Relaxed structures from a DFT study of interstitial O in a stack of amorphous Al2O3 between TiN(001) electrodes with 5.2 more O per nm²

They can include metastable forms and reference structures, such as a clean host or a free molecule. Learned potentials proposed many of the starting structures, and made any amorphous part.

A periodic cell (Al68N65O115Ti65), relaxed in r2SCAN:
313
Lattice="10.79 0 0 0 10.79 0 0.1492 -0.0123 27.499" pbc="T T T"
Ti 2.328 5.032 0.037
Ti 10.626 6.869 0.048
Ti 8.047 8.474 0.042
N 0.971 0.544 0.114
N 5.145 1.317 0.132
N 9.305 2.174 0.083
N 2.664 2.976 0.123
N 6.798 3.818 0.113
N 0.173 4.606 0.062
N 4.325 5.462 0.079
N 8.48 6.344 0.084
N 7.62 10.456 0.112
N 1.841 7.162 0.208
N 5.944 7.956 0.176
N 10.121 8.84 0.157
N 3.493 9.613 0.19
Ti 9.29 2.105 2.146
N 8.872 4.232 2.121
Ti 0.188 4.607 2.123
N 2.267 5.065 2.145
N 6.385 5.897 2.144
N 10.542 6.754 2.144
N 9.706 0.082 2.159
Ti 0.983 0.52 2.21
N 3.073 0.912 2.192
Ti 5.135 1.342 2.193
N 7.195 1.735 2.162
N 0.589 2.571 2.188
Ti 2.7 2.977 2.205
N 4.729 3.399 2.212
Ti 6.757 3.789 2.187
Ti 4.342 5.463 2.223
Ti 8.456 6.339 2.163
Ti 1.869 7.176 2.237
N 3.906 7.555 2.212
Ti 5.923 7.967 2.211
N 8.034 8.396 2.157
Ti 10.127 8.863 2.227
N 1.419 9.242 2.205
Ti 3.496 9.649 2.226
N 5.55 10.046 2.194
Ti 7.611 10.466 2.214
N 9.171 1.984 4.119
N 0.286 4.838 4.087
Ti 8.859 4.26 4.225
Ti 9.701 0.074 4.308
N 0.989 0.523 4.325
N 5.145 1.326 4.319
Ti 7.2 1.744 4.317
Ti 0.585 2.575 4.322
N 2.638 2.989 4.329
N 6.821 3.825 4.329
Ti 2.255 5.07 4.292
N 4.317 5.485 4.338
Ti 6.384 5.888 4.313
N 8.464 6.297 4.313
Ti 10.541 6.749 4.265
N 1.835 7.157 4.33
N 5.977 7.969 4.327
Ti 8.048 8.38 4.287
N 10.122 8.808 4.333
Ti 1.404 9.222 4.325
N 3.477 9.632 4.331
Ti 5.554 10.042 4.343
N 7.623 10.45 4.321
Ti 3.077 0.918 4.35
Ti 4.74 3.403 4.359
Ti 3.901 7.563 4.363
O 10.096 3.447 5.414
Ti 5.15 1.311 6.434
N 10.521 6.727 6.45
Ti 1.793 7.156 6.445
Ti 5.984 7.987 6.428
Ti 3.492 9.618 6.43
Ti 7.643 10.439 6.427
N 9.713 0.092 6.466
Ti 1.004 0.469 6.472
N 3.088 0.897 6.5
N 7.243 1.75 6.486
Ti 9.3 2.108 6.519
Ti 2.649 2.98 6.47
N 4.725 3.403 6.512
Ti 6.799 3.841 6.518
Ti 0.156 4.727 6.541
N 2.208 5.062 6.491
Ti 4.3 5.492 6.472
N 6.372 5.917 6.492
Ti 8.466 6.364 6.47
N 3.898 7.555 6.505
N 8.043 8.403 6.479
Ti 10.11 8.8 6.476
N 1.406 9.209 6.478
N 5.562 10.043 6.481
N 0.747 2.448 6.702
N 8.699 4.397 6.751
N 1.041 0.463 8.539
N 5.142 1.312 8.509
N 9.305 2.143 8.503
N 4.309 5.498 8.537
N 1.8 7.131 8.496
N 5.992 7.978 8.525
N 10.094 8.804 8.543
N 3.491 9.612 8.513
N 2.679 2.969 8.559
N 6.775 3.808 8.557
N 0.148 4.708 8.587
N 8.431 6.399 8.57
N 7.637 10.461 8.555
Ti 3.088 0.865 8.728
Ti 7.222 1.674 8.723
Ti 0.649 2.522 8.726
Ti 4.677 3.336 8.699
Ti 8.885 4.268 8.702
Ti 6.431 5.972 8.735
Ti 3.896 7.591 8.679
Ti 2.184 5.117 8.785
Ti 1.419 9.195 8.832
Ti 5.553 10.031 8.769
Ti 9.762 0.085 8.916
Ti 7.999 8.436 8.917
Ti 10.439 6.798 9.023
O 7.173 1.923 10.505
O 4.841 3.612 10.546
O 6.273 5.609 10.534
O 1.569 8.985 10.537
O 9.997 0.166 10.59
O 3.119 0.917 10.634
O 0.575 2.623 10.644
O 8.62 4.139 10.617
O 2.498 5.182 10.552
O 3.916 7.318 10.555
O 5.508 9.953 10.567
O 10.133 6.913 10.739
Al 4.402 5.54 10.817
O 7.877 8.524 10.823
Al 6.764 3.785 10.871
Al 9.996 3.456 11.532
Al 2.636 8.1 11.599
Al 1.979 1.905 11.671
Al 4.369 0.148 11.776
Al 9.233 7.964 11.872
Al 6.827 9.636 11.972
Al 7.326 1.474 12.282
O 2.672 3.385 12.284
Al 1.901 4.998 12.324
Al 10.089 0.082 12.424
O 3.588 9.384 12.38
O 8.257 10.661 12.399
O 9.096 2.236 12.467
O 6.382 3.102 12.538
O 0.152 4.564 12.493
O 5.973 0.324 12.563
O 4.469 5.248 12.555
O 1.973 6.796 12.568
O 10.423 9.093 12.554
O 1.032 0.874 12.719
Al 4.493 3.329 12.727
O 4.005 1.492 12.959
O 6.04 8.561 13.243
O 8.604 7.766 13.54
Al 4.391 8.761 13.83
Al 9.297 2.456 14.222
Al 10.413 8.341 14.183
O 10.028 0.551 14.274
O 8.946 4.244 14.329
O 1.917 4.955 14.325
Al 4.812 5.636 14.333
Al 10.772 4.65 14.373
O 3.824 7.185 14.413
O 1.461 8.63 14.423
Al 0.97 1.258 14.51
O 4.413 3.858 14.528
O 6.543 6.117 14.529
O 10.698 6.55 14.459
Al 1.948 6.861 14.454
Al 7.11 7.954 14.541
O 0.177 2.84 14.626
Al 4.032 1.054 14.687
O 2.574 1.995 14.925
O 3.839 10.067 14.936
O 7.986 1.6 15.03
Al 2.794 3.687 15.257
Al 7.815 5.146 15.284
O 7.401 9.705 15.322
Al 8.845 10.697 15.423
O 9.866 9.08 15.705
Al 2.263 9.54 15.659
O 1.326 0.181 15.913
O 5.204 1.482 15.936
Al 6.744 2.28 15.989
O 1.519 6.839 16.223
O 6.077 7.97 16.202
O 6.955 3.981 16.278
O 8.675 6.341 16.321
Al 10.532 6.46 16.29
O 10.695 4.721 16.37
O 4.365 5.547 16.499
O 2.346 3.703 17.01
Al 6.898 9.361 16.986
Al 5.451 6.682 17.175
O 2.786 8.819 17.206
O 8.886 0.109 17.265
Al 0.609 3.638 17.513
Al 9.795 9.247 17.492
O 10.801 1.968 17.568
Al 1.315 0.698 17.655
O 6.957 1.905 17.745
O 3.277 0.872 17.819
Al 5.083 1.433 17.826
Al 1.72 7.434 17.827
Al 3.605 4.691 17.874
O 10.516 7.471 17.862
Al 8.267 6.739 18.006
O 8.139 8.514 17.962
O 0.554 9.891 18.04
O 5.66 10.197 18.01
Al 6.859 3.845 18.147
O 6.726 5.864 18.145
O 4.859 3.34 18.169
Al 4.13 9.244 18.212
Al 8.999 1.682 18.273
O 8.717 3.538 18.37
O 2.358 5.894 18.493
O 4.706 7.586 18.504
O 0.372 3.971 19.32
O 9.175 6.161 19.471
O 1.465 0.724 19.559
Al 3.196 1.022 19.617
O 1.438 7.859 19.634
O 5.021 1.269 19.746
Al 9.448 4.408 19.693
O 4.321 5.269 19.79
Al 0.94 9.791 19.789
O 3.72 9.901 19.813
O 6.617 3.784 19.901
Al 10.443 7.425 19.884
O 9.199 1.239 20.035
Al 4.847 3.363 20.133
Al 5.275 6.884 20.098
O 9.99 9.208 20.078
O 3.058 2.774 20.177
Al 2.761 6.283 20.173
Al 5.645 10.305 20.227
O 6.205 8.516 20.366
Al 1.525 3.481 20.617
Al 8.826 10.339 20.999
O 3.754 7.463 21.091
O 7.097 0.16 21.164
O 1.86 5.144 21.2
O 8.912 3.904 21.323
O 6.541 6.197 21.271
O 1.662 9.778 21.425
Al 6.898 4.385 21.527
Al 9.637 2.119 21.637
O 10.638 6.858 21.628
Al 3.388 9.168 21.607
O 0.556 2.669 21.842
Al 6.966 7.854 21.802
O 5.337 3.458 21.916
O 4.895 10.095 21.921
O 8.481 8.702 22.027
O 9.886 0.327 22.244
Al 0.932 5.77 22.522
Al 6.03 0.405 22.665
Al 0.656 10.45 22.728
Al 9.742 7.797 22.852
O 7.28 4.625 23.273
O 4.718 1.374 23.423
O 9.033 2.448 23.382
O 2.757 3.512 23.438
O 1.631 0.916 23.512
Al 4.497 3.321 23.522
O 6.406 7.741 23.497
O 0.221 8.872 23.485
O 3.041 9.43 23.466
Al 1.245 2.706 23.594
Al 9.011 4.322 23.602
O 0.137 4.576 23.591
O 2.003 6.727 23.554
O 9.003 6.446 23.699
O 4.683 5.286 23.779
O 7.329 10.632 23.781
Al 6.28 5.952 23.947
Al 3.303 0.372 23.97
Al 1.821 8.375 24.2
Al 8.528 1.073 24.412
Al 3.244 5.868 24.537
Al 6.949 9.052 24.612
O 9.717 0.244 25.429
O 0.692 2.869 25.407
O 4.872 3.311 25.385
O 9.196 4.523 25.496
Al 0.335 4.76 25.476
Al 8.745 6.473 25.487
O 3.787 7.292 25.497
O 7.442 1.809 25.583
O 6.9 6.017 25.598
O 8.227 8.291 25.593
O 5.668 9.713 25.596
O 3.257 0.756 25.654
O 2.142 5.088 25.667
O 10.628 6.556 25.72
O 1.581 9.099 25.731
Ti 4.892 3.356 27.09
Ti 9.855 0.089 27.182
Ti 0.759 2.503 27.226
Ti 3.993 7.543 27.239
Ti 7.327 1.706 27.306
Ti 5.655 9.994 27.33
Ti 3.241 0.903 27.362
Ti 6.484 5.901 27.446
Ti 1.573 9.259 27.443
Ti 8.958 4.149 27.473

A periodic cell (Al68N65O115Ti65), relaxed in r2SCAN:
313
Lattice="10.79 0 0 0 10.79 0 0.1492 -0.0123 27.499" pbc="T T T"
Ti 8.057 8.471 0.042
N 0.973 0.533 0.107
N 5.152 1.316 0.132
N 9.313 2.175 0.084
N 2.665 2.976 0.126
N 6.795 3.828 0.092
N 0.163 4.613 0.082
Ti 2.299 5.036 0.052
N 4.315 5.468 0.068
N 8.481 6.348 0.085
Ti 10.614 6.839 0.064
N 7.62 10.465 0.119
N 1.835 7.151 0.221
N 5.939 7.958 0.172
N 10.118 8.835 0.164
N 3.491 9.613 0.19
Ti 9.306 2.1 2.144
N 0.6 2.571 2.141
Ti 6.738 3.792 2.145
N 8.872 4.232 2.127
N 6.371 5.913 2.124
N 9.713 0.076 2.16
Ti 0.997 0.522 2.214
N 3.077 0.907 2.192
Ti 5.133 1.336 2.189
N 7.21 1.742 2.202
Ti 2.684 2.97 2.192
N 4.707 3.396 2.188
Ti 0.19 4.599 2.168
N 2.241 5.061 2.169
Ti 4.307 5.481 2.219
Ti 8.441 6.345 2.167
N 10.544 6.734 2.169
Ti 1.848 7.163 2.244
N 3.893 7.556 2.212
Ti 5.928 7.992 2.204
N 8.038 8.402 2.158
Ti 10.125 8.846 2.233
N 1.415 9.228 2.207
Ti 3.496 9.632 2.223
N 5.551 10.049 2.192
Ti 7.632 10.466 2.208
N 9.474 2.036 4.112
N 6.618 3.95 4.116
Ti 8.893 4.268 4.216
Ti 9.718 0.076 4.31
N 1.007 0.491 4.312
Ti 3.071 0.91 4.345
N 5.161 1.333 4.323
Ti 7.217 1.755 4.334
Ti 0.599 2.575 4.323
N 2.653 2.99 4.317
Ti 4.709 3.402 4.341
N 0.144 4.651 4.32
Ti 2.225 5.066 4.299
N 4.295 5.489 4.33
Ti 6.382 5.91 4.286
N 8.465 6.299 4.316
Ti 10.534 6.732 4.286
N 1.821 7.138 4.342
N 5.967 7.973 4.324
Ti 8.046 8.378 4.287
N 10.128 8.805 4.339
Ti 1.416 9.212 4.327
N 3.482 9.635 4.331
Ti 5.555 10.045 4.346
N 7.63 10.482 4.33
Ti 3.887 7.565 4.364
O 8.084 3.046 5.424
Ti 0.999 0.478 6.426
Ti 2.639 2.993 6.439
Ti 5.996 7.975 6.431
Ti 3.47 9.608 6.431
N 9.707 0.097 6.465
N 3.063 0.906 6.492
Ti 5.141 1.291 6.458
Ti 9.339 2.118 6.524
N 0.563 2.59 6.496
N 4.739 3.404 6.505
Ti 6.772 3.859 6.544
Ti 0.167 4.706 6.471
N 2.233 5.074 6.493
Ti 4.289 5.496 6.46
N 6.405 5.888 6.48
Ti 8.508 6.367 6.48
N 10.543 6.76 6.452
Ti 1.788 7.159 6.46
N 3.899 7.556 6.503
N 8.05 8.396 6.481
Ti 10.117 8.807 6.48
N 1.399 9.215 6.478
N 5.547 10.019 6.487
Ti 7.646 10.433 6.467
N 7.105 1.551 6.669
N 9.016 4.46 6.753
N 1.026 0.502 8.507
N 5.102 1.306 8.538
N 9.33 2.151 8.503
N 2.65 2.974 8.522
N 6.8 3.825 8.516
N 4.321 5.497 8.536
N 1.799 7.138 8.496
N 5.996 7.966 8.526
N 10.101 8.814 8.549
N 3.479 9.614 8.511
N 0.183 4.702 8.635
N 8.448 6.396 8.571
N 7.643 10.432 8.589
Ti 3.066 0.875 8.72
Ti 7.206 1.638 8.718
Ti 0.63 2.56 8.736
Ti 4.66 3.34 8.688
Ti 8.952 4.274 8.709
Ti 6.456 5.963 8.731
Ti 3.91 7.577 8.674
Ti 2.168 5.112 8.78
Ti 1.421 9.2 8.828
Ti 5.527 10.016 8.777
Ti 9.782 0.095 8.918
Ti 8.003 8.444 8.932
Ti 10.452 6.798 9.03
O 7.167 1.946 10.513
O 4.85 3.612 10.531
O 2.51 5.182 10.546
O 6.285 5.601 10.528
O 1.57 8.99 10.533
O 10.016 0.171 10.593
O 3.108 0.913 10.628
O 0.58 2.619 10.629
O 8.633 4.145 10.617
O 3.92 7.319 10.55
O 5.503 9.945 10.575
O 10.137 6.919 10.744
Al 4.407 5.537 10.802
O 7.875 8.519 10.835
Al 6.774 3.782 10.88
Al 9.998 3.456 11.534
Al 2.638 8.101 11.592
Al 1.992 1.9 11.679
Al 4.367 0.147 11.77
Al 9.234 7.965 11.879
Al 6.825 9.639 11.975
Al 7.322 1.478 12.277
O 2.676 3.389 12.277
Al 1.908 5.002 12.316
Al 10.087 0.086 12.425
O 3.586 9.385 12.377
O 8.255 10.667 12.392
O 9.1 2.237 12.468
O 0.161 4.56 12.489
O 4.474 5.25 12.543
O 5.969 0.328 12.566
O 6.379 3.109 12.55
O 1.975 6.798 12.564
O 10.422 9.098 12.558
O 1.03 0.882 12.72
Al 4.494 3.333 12.727
O 3.992 1.492 12.949
O 6.04 8.564 13.245
O 8.606 7.768 13.546
Al 4.389 8.763 13.827
Al 9.297 2.459 14.223
Al 10.415 8.345 14.186
O 10.028 0.552 14.276
O 8.949 4.248 14.326
O 1.919 4.957 14.323
Al 4.816 5.641 14.319
Al 10.776 4.651 14.371
O 3.826 7.185 14.409
O 1.464 8.632 14.423
Al 0.97 1.261 14.513
O 4.414 3.864 14.524
O 6.545 6.118 14.526
O 10.701 6.552 14.457
Al 1.95 6.862 14.453
Al 7.11 7.956 14.543
O 0.176 2.842 14.628
Al 4.032 1.055 14.681
O 2.576 2.001 14.923
O 3.839 10.069 14.934
O 7.989 1.602 15.033
Al 2.798 3.692 15.258
Al 7.817 5.148 15.282
O 7.403 9.707 15.325
Al 8.847 10.7 15.427
O 9.869 9.082 15.709
Al 2.265 9.542 15.659
O 1.329 0.184 15.913
O 5.202 1.485 15.932
Al 6.743 2.282 15.988
O 1.521 6.841 16.222
O 6.079 7.969 16.203
O 6.957 3.982 16.276
O 8.677 6.343 16.32
Al 10.534 6.461 16.29
O 10.697 4.723 16.37
O 4.363 5.547 16.503
O 2.348 3.705 17.011
Al 6.899 9.36 16.987
Al 5.451 6.68 17.175
O 2.789 8.82 17.206
O 8.889 0.11 17.268
Al 0.611 3.639 17.514
Al 9.797 9.248 17.495
O 10.804 1.969 17.568
Al 1.318 0.699 17.656
O 6.954 1.906 17.743
O 3.277 0.875 17.82
Al 5.083 1.434 17.824
Al 1.721 7.436 17.827
Al 3.605 4.693 17.878
O 10.518 7.472 17.862
Al 8.268 6.74 18.006
O 8.14 8.514 17.964
O 0.558 9.892 18.041
O 5.66 10.198 18.007
Al 6.859 3.846 18.146
O 6.728 5.863 18.143
O 4.859 3.341 18.17
Al 4.132 9.243 18.214
Al 9.003 1.682 18.274
O 8.718 3.537 18.369
O 2.357 5.895 18.494
O 4.71 7.586 18.505
O 0.374 3.97 19.321
O 9.177 6.161 19.47
O 1.466 0.726 19.561
Al 3.198 1.023 19.618
O 1.44 7.861 19.635
O 5.023 1.27 19.746
Al 9.449 4.408 19.692
O 4.321 5.271 19.79
Al 0.943 9.793 19.791
O 3.722 9.902 19.814
O 6.618 3.786 19.901
Al 10.444 7.425 19.884
O 9.203 1.239 20.038
Al 4.848 3.365 20.134
Al 5.275 6.885 20.1
O 9.991 9.21 20.078
O 3.06 2.775 20.179
Al 2.76 6.284 20.175
Al 5.645 10.307 20.23
O 6.205 8.518 20.368
Al 1.526 3.48 20.618
Al 8.829 10.34 21.001
O 3.754 7.464 21.092
O 7.099 0.161 21.166
O 1.86 5.144 21.2
O 8.913 3.902 21.321
O 6.543 6.199 21.271
O 1.664 9.78 21.427
Al 6.901 4.385 21.526
Al 9.641 2.121 21.638
O 10.64 6.859 21.628
Al 3.388 9.169 21.608
O 0.559 2.669 21.846
Al 6.97 7.855 21.802
O 5.338 3.46 21.917
O 4.894 10.099 21.923
O 8.485 8.702 22.027
O 9.888 0.327 22.25
Al 0.931 5.768 22.523
Al 6.031 0.407 22.667
Al 0.66 10.45 22.733
Al 9.746 7.799 22.854
O 7.282 4.627 23.273
O 4.719 1.377 23.423
O 9.035 2.449 23.382
O 2.757 3.521 23.444
O 1.634 0.919 23.516
Al 4.498 3.324 23.523
O 6.407 7.743 23.497
O 0.226 8.871 23.488
O 3.042 9.43 23.468
Al 1.244 2.71 23.603
Al 9.011 4.322 23.609
O 0.137 4.574 23.592
O 2.003 6.722 23.555
O 9.007 6.448 23.7
O 4.684 5.287 23.782
O 7.332 10.632 23.781
Al 6.282 5.955 23.945
Al 3.306 0.373 23.969
Al 1.827 8.369 24.205
Al 8.537 1.068 24.406
Al 3.24 5.857 24.54
Al 6.952 9.053 24.613
O 9.719 0.241 25.43
O 0.691 2.873 25.416
O 4.866 3.311 25.386
O 9.197 4.525 25.498
Al 0.333 4.758 25.477
Al 8.75 6.476 25.487
O 3.775 7.292 25.493
O 7.446 1.808 25.574
O 6.903 6.026 25.594
O 8.232 8.295 25.593
O 5.67 9.715 25.594
O 3.261 0.754 25.654
O 2.136 5.088 25.676
O 10.63 6.556 25.728
O 1.58 9.088 25.737
Ti 4.88 3.364 27.091
Ti 9.865 0.089 27.183
Ti 0.754 2.501 27.245
Ti 3.985 7.537 27.235
Ti 7.331 1.711 27.292
Ti 5.655 9.994 27.328
Ti 3.238 0.897 27.36
Ti 6.469 5.91 27.437
Ti 1.563 9.252 27.448
Ti 8.979 4.164 27.488

A periodic cell (Al68N65O115Ti65), relaxed in r2SCAN:
313
Lattice="10.79 0 0 0 10.79 0 0.1492 -0.0123 27.499" pbc="T T T"
Ti 2.289 5.008 0.043
Ti 8.055 8.485 0.043
N 0.966 0.545 0.12
N 5.146 1.316 0.134
N 9.304 2.178 0.115
N 2.659 2.98 0.128
N 6.799 3.82 0.11
N 0.17 4.608 0.081
N 4.323 5.461 0.055
N 8.474 6.353 0.091
Ti 10.61 6.863 0.053
N 7.62 10.463 0.126
N 1.82 7.162 0.196
N 5.925 7.955 0.171
N 10.111 8.848 0.155
N 3.491 9.613 0.187
N 8.874 4.23 2.117
N 6.396 5.895 2.126
N 9.698 0.108 2.184
Ti 0.976 0.546 2.211
N 3.069 0.917 2.191
Ti 5.143 1.337 2.189
N 7.217 1.744 2.182
Ti 9.304 2.136 2.2
N 0.576 2.578 2.167
Ti 2.684 2.954 2.207
N 4.737 3.38 2.193
Ti 6.79 3.789 2.195
Ti 0.156 4.612 2.172
N 2.246 5.059 2.18
Ti 4.345 5.447 2.176
Ti 8.443 6.324 2.162
N 10.52 6.736 2.151
Ti 1.868 7.183 2.198
N 3.9 7.558 2.237
Ti 5.938 7.972 2.2
N 8.03 8.408 2.156
Ti 10.106 8.871 2.24
N 1.401 9.261 2.19
Ti 3.481 9.665 2.219
N 5.556 10.056 2.192
Ti 7.611 10.492 2.217
N 4.492 5.355 4.143
N 1.626 7.275 4.14
Ti 9.691 0.107 4.322
N 0.982 0.508 4.322
Ti 3.075 0.919 4.347
N 5.148 1.33 4.319
Ti 7.221 1.742 4.338
N 9.29 2.168 4.314
Ti 0.576 2.577 4.343
N 2.648 3.007 4.329
Ti 4.742 3.386 4.339
N 6.816 3.811 4.312
Ti 8.881 4.239 4.291
N 0.175 4.656 4.316
Ti 2.223 5.044 4.277
Ti 6.414 5.886 4.297
N 8.459 6.315 4.301
Ti 10.504 6.729 4.269
N 5.954 7.973 4.328
Ti 8.043 8.394 4.287
N 10.103 8.825 4.331
Ti 1.393 9.239 4.314
N 3.482 9.617 4.338
Ti 5.559 10.058 4.344
N 7.632 10.463 4.326
Ti 3.905 7.571 4.351
O 3.033 6.299 5.449
Ti 0.975 0.478 6.446
Ti 5.15 1.321 6.433
Ti 9.301 2.126 6.434
Ti 6.817 3.818 6.444
Ti 8.478 6.352 6.435
N 10.53 6.727 6.442
Ti 7.662 10.462 6.435
N 9.711 0.085 6.467
N 3.065 0.908 6.496
N 7.222 1.741 6.482
N 0.557 2.555 6.501
Ti 2.62 2.975 6.474
N 4.712 3.423 6.505
N 8.873 4.237 6.486
Ti 0.139 4.65 6.453
N 6.385 5.903 6.483
Ti 1.72 7.16 6.544
Ti 6.017 8.008 6.456
N 8.056 8.401 6.479
Ti 10.09 8.82 6.455
N 1.404 9.199 6.482
Ti 3.489 9.639 6.465
N 5.58 10.07 6.489
Ti 4.353 5.481 6.556
N 2.071 4.868 6.738
N 4.057 7.74 6.699
N 1.016 0.494 8.506
N 5.137 1.331 8.505
N 9.302 2.159 8.493
N 6.813 3.807 8.51
N 4.344 5.493 8.537
N 8.447 6.346 8.512
N 1.752 7.137 8.502
N 3.489 9.652 8.545
N 2.645 2.933 8.564
N 0.096 4.669 8.631
N 6.04 7.991 8.564
N 10.089 8.811 8.551
N 7.651 10.466 8.555
Ti 3.059 0.879 8.732
Ti 7.244 1.71 8.697
Ti 0.587 2.535 8.729
Ti 4.671 3.321 8.686
Ti 8.906 4.223 8.678
Ti 6.473 5.938 8.723
Ti 3.976 7.658 8.708
Ti 2.102 5.071 8.781
Ti 1.393 9.195 8.842
Ti 5.568 10.075 8.776
Ti 9.757 0.092 8.905
Ti 8 8.457 8.923
Ti 10.413 6.777 9.012
O 7.174 1.932 10.491
O 4.855 3.603 10.526
O 6.294 5.59 10.523
O 1.571 8.981 10.541
O 10.006 0.167 10.58
O 3.116 0.914 10.637
O 0.574 2.614 10.626
O 8.639 4.131 10.57
O 2.523 5.18 10.554
O 3.937 7.316 10.58
O 5.515 9.969 10.573
O 10.104 6.907 10.727
Al 4.402 5.532 10.798
O 7.878 8.53 10.827
Al 6.767 3.778 10.866
Al 10.001 3.462 11.518
Al 2.646 8.095 11.6
Al 1.985 1.904 11.668
Al 4.373 0.15 11.778
Al 9.232 7.965 11.872
Al 6.829 9.642 11.974
Al 7.329 1.477 12.268
O 2.676 3.382 12.283
Al 1.912 5 12.308
Al 10.095 0.078 12.414
O 3.59 9.388 12.38
O 8.263 10.668 12.387
O 9.093 2.251 12.455
O 6.387 3.103 12.533
O 0.16 4.564 12.479
O 4.485 5.239 12.542
O 5.979 0.329 12.57
O 1.972 6.796 12.568
O 10.426 9.091 12.55
O 1.033 0.878 12.712
Al 4.497 3.328 12.728
O 4.008 1.493 12.959
O 6.044 8.565 13.243
O 8.607 7.769 13.541
Al 4.394 8.763 13.828
Al 9.298 2.461 14.212
Al 10.417 8.341 14.182
O 10.028 0.553 14.264
O 8.95 4.25 14.322
O 1.92 4.954 14.32
Al 4.821 5.638 14.315
Al 10.778 4.651 14.364
O 3.83 7.182 14.405
O 1.465 8.63 14.423
Al 0.971 1.26 14.506
O 4.418 3.861 14.526
O 6.548 6.119 14.526
O 10.701 6.55 14.457
Al 1.952 6.859 14.452
Al 7.113 7.957 14.542
O 0.177 2.842 14.615
Al 4.035 1.055 14.687
O 2.576 1.998 14.924
O 3.842 10.068 14.937
O 7.993 1.604 15.029
Al 2.799 3.691 15.256
Al 7.82 5.148 15.282
O 7.405 9.708 15.323
Al 8.849 10.701 15.42
O 9.87 9.084 15.702
Al 2.265 9.541 15.659
O 1.327 0.183 15.91
O 5.207 1.483 15.936
Al 6.748 2.281 15.989
O 1.524 6.836 16.221
O 6.081 7.971 16.203
O 6.96 3.982 16.276
O 8.679 6.342 16.32
Al 10.537 6.457 16.289
O 10.698 4.719 16.367
O 4.366 5.547 16.502
O 2.349 3.704 17.009
Al 6.903 9.363 16.987
Al 5.453 6.682 17.175
O 2.789 8.819 17.206
O 8.89 0.111 17.263
Al 0.613 3.638 17.512
Al 9.8 9.248 17.489
O 10.805 1.969 17.566
Al 1.318 0.699 17.653
O 6.959 1.906 17.744
O 3.28 0.873 17.819
Al 5.086 1.436 17.826
Al 1.723 7.433 17.827
Al 3.606 4.692 17.876
O 10.521 7.471 17.86
Al 8.27 6.74 18.005
O 8.144 8.514 17.962
O 0.558 9.892 18.04
O 5.664 10.197 18.013
Al 6.862 3.846 18.146
O 6.729 5.865 18.145
O 4.861 3.341 18.17
Al 4.133 9.243 18.213
Al 9.004 1.682 18.273
O 8.72 3.538 18.37
O 2.36 5.893 18.496
O 4.709 7.585 18.505
O 0.375 3.969 19.32
O 9.179 6.161 19.47
O 1.467 0.726 19.558
Al 3.199 1.022 19.617
O 1.441 7.861 19.634
O 5.024 1.27 19.746
Al 9.45 4.408 19.693
O 4.324 5.27 19.794
Al 0.944 9.793 19.79
O 3.723 9.902 19.813
O 6.619 3.786 19.901
Al 10.446 7.426 19.883
O 9.205 1.24 20.036
Al 4.849 3.364 20.134
Al 5.278 6.884 20.1
O 9.994 9.209 20.079
O 3.061 2.774 20.18
Al 2.763 6.283 20.176
Al 5.649 10.305 20.226
O 6.209 8.515 20.366
Al 1.526 3.48 20.618
Al 8.832 10.34 21
O 3.756 7.464 21.093
O 7.101 0.161 21.164
O 1.86 5.143 21.201
O 8.914 3.901 21.322
O 6.544 6.198 21.277
O 1.667 9.781 21.426
Al 6.904 4.383 21.527
Al 9.642 2.119 21.64
O 10.637 6.858 21.627
Al 3.391 9.17 21.607
O 0.561 2.672 21.848
Al 6.971 7.857 21.803
O 5.34 3.457 21.918
O 4.899 10.097 21.92
O 8.485 8.705 22.029
O 9.893 0.327 22.246
Al 0.927 5.767 22.521
Al 6.033 0.408 22.664
Al 0.662 10.449 22.732
Al 9.746 7.8 22.854
O 7.282 4.624 23.273
O 4.718 1.375 23.423
O 9.034 2.447 23.385
O 1.636 0.919 23.515
Al 4.501 3.321 23.525
O 2.758 3.526 23.454
O 6.406 7.746 23.497
O 0.229 8.87 23.486
O 3.046 9.43 23.467
Al 1.246 2.709 23.605
Al 9.01 4.318 23.612
O 0.134 4.575 23.593
O 2 6.72 23.552
O 9.003 6.451 23.7
O 4.686 5.286 23.78
O 7.331 10.637 23.783
Al 6.283 5.956 23.938
Al 3.306 0.371 23.973
Al 1.832 8.367 24.204
Al 8.53 1.075 24.419
Al 3.236 5.848 24.531
Al 6.949 9.057 24.613
O 9.715 0.251 25.443
O 0.684 2.871 25.418
O 4.875 3.308 25.386
O 9.195 4.524 25.501
Al 0.327 4.758 25.477
Al 8.745 6.475 25.487
O 3.766 7.293 25.48
O 7.449 1.815 25.592
O 6.903 6.02 25.59
O 8.225 8.295 25.595
O 5.668 9.72 25.595
O 3.255 0.761 25.656
O 2.132 5.087 25.673
O 10.623 6.556 25.725
O 1.578 9.106 25.728
Ti 4.896 3.36 27.092
Ti 9.85 0.1 27.198
Ti 0.742 2.51 27.247
Ti 3.989 7.543 27.218
Ti 7.333 1.721 27.314
Ti 5.649 9.996 27.331
Ti 3.238 0.909 27.362
Ti 6.483 5.896 27.428
Ti 1.553 9.27 27.439
Ti 8.975 4.144 27.494
